Relaxed crystal structures

CdZn2BeS4 (Pmn21), relaxed in r2SCAN:
{"group": "Pmn2_1", "cell": {"a": 7.636, "b": 6.515, "c": 6.221}, "sites": [["Zn", "4b", 0.2519, 0.3321, 0], ["Cd", "2a", 0, 0.8419, 0.0001], ["Be", "2a", 0, 0.1782, 0.4991], ["S", "2a", 0, 0.8622, 0.4072], ["S", "2a", 0, 0.199, 0.8403], ["S", "4b", 0.2215, 0.3317, 0.3744]]}

MgCdBe2S4 (I-4), relaxed in r2SCAN:
{"group": "I-4", "cell": {"a": 5.418, "c": 10.13}, "sites": [["Be", "2a", 0, 0, 0], ["Cd", "2b", 0, 0, 0.5], ["Be", "2c", 0, 0.5, 0.25], ["Mg", "2d", 0, 0.5, 0.75], ["S", "8g", 0.1938, 0.2431, 0.1284]]}

MgCdBe2S4 (Pc), relaxed in r2SCAN:
{"group": "Pn", "cell": {"a": 7.602, "b": 6.406, "c": 6.125, "beta": 90.07}, "sites": [["Be", "2a", 0.1255, 0.8202, 0], ["Be", "2a", 0.8741, 0.6764, 0.4994], ["Cd", "2a", 0.6217, 0.8388, 0.9997], ["Mg", "2a", 0.3782, 0.6601, 0.4965], ["S", "2a", 0.1024, 0.7954, 0.346], ["S", "2a", 0.9034, 0.6893, 0.8452], ["S", "2a", 0.6479, 0.8572, 0.4124], ["S", "2a", 0.3453, 0.6408, 0.895]]}

MgCdBe2S4 (P21), relaxed in r2SCAN:
{"group": "P2_1", "cell": {"a": 6.408, "b": 6.125, "c": 7.601, "beta": 89.92}, "sites": [["Be", "2a", 0.0741, -0.0009, 0.124], ["Be", "2a", 0.5703, 0, 0.3725], ["Cd", "2a", 0.0908, 0.9989, 0.6239], ["Mg", "2a", 0.5892, -0.0034, 0.8795], ["S", "2a", 0.109, 0.4108, 0.6543], ["S", "2a", 0.6066, 0.3969, 0.8523], ["S", "2a", 0.0618, 0.345, 0.0955], ["S", "2a", 0.5437, 0.3459, 0.397]]}

MgCdBe2S4 (C2221), relaxed in r2SCAN:
{"group": "C222_1", "cell": {"a": 9.067, "b": 8.864, "c": 7.686}, "sites": [["Be", "4a", 0.1796, 0, 0], ["Cd", "4a", 0.8205, 0, 0], ["Be", "4b", 0, 0.6794, 0.25], ["Mg", "4b", 0, 0.3261, 0.25], ["S", "8c", 0.3155, 0.9733, 0.7808], ["S", "8c", 0.5336, 0.3086, 0.0236]]}

MgCdBe2S4 (P2221), relaxed in r2SCAN:
{"group": "P222_1", "cell": {"a": 10.129, "b": 5.414, "c": 5.425}, "sites": [["Be", "2a", 0.8724, 0, 0], ["Be", "2b", 0.6223, 0.5, 0], ["Cd", "2b", 0.1274, 0.5, 0], ["Mg", "2a", 0.3768, 0, 0], ["S", "2c", 0, 0.1873, 0.25], ["S", "2d", 0.5, 0.2999, 0.25], ["S", "4e", 0.7444, 0.2444, 0.8064]]}
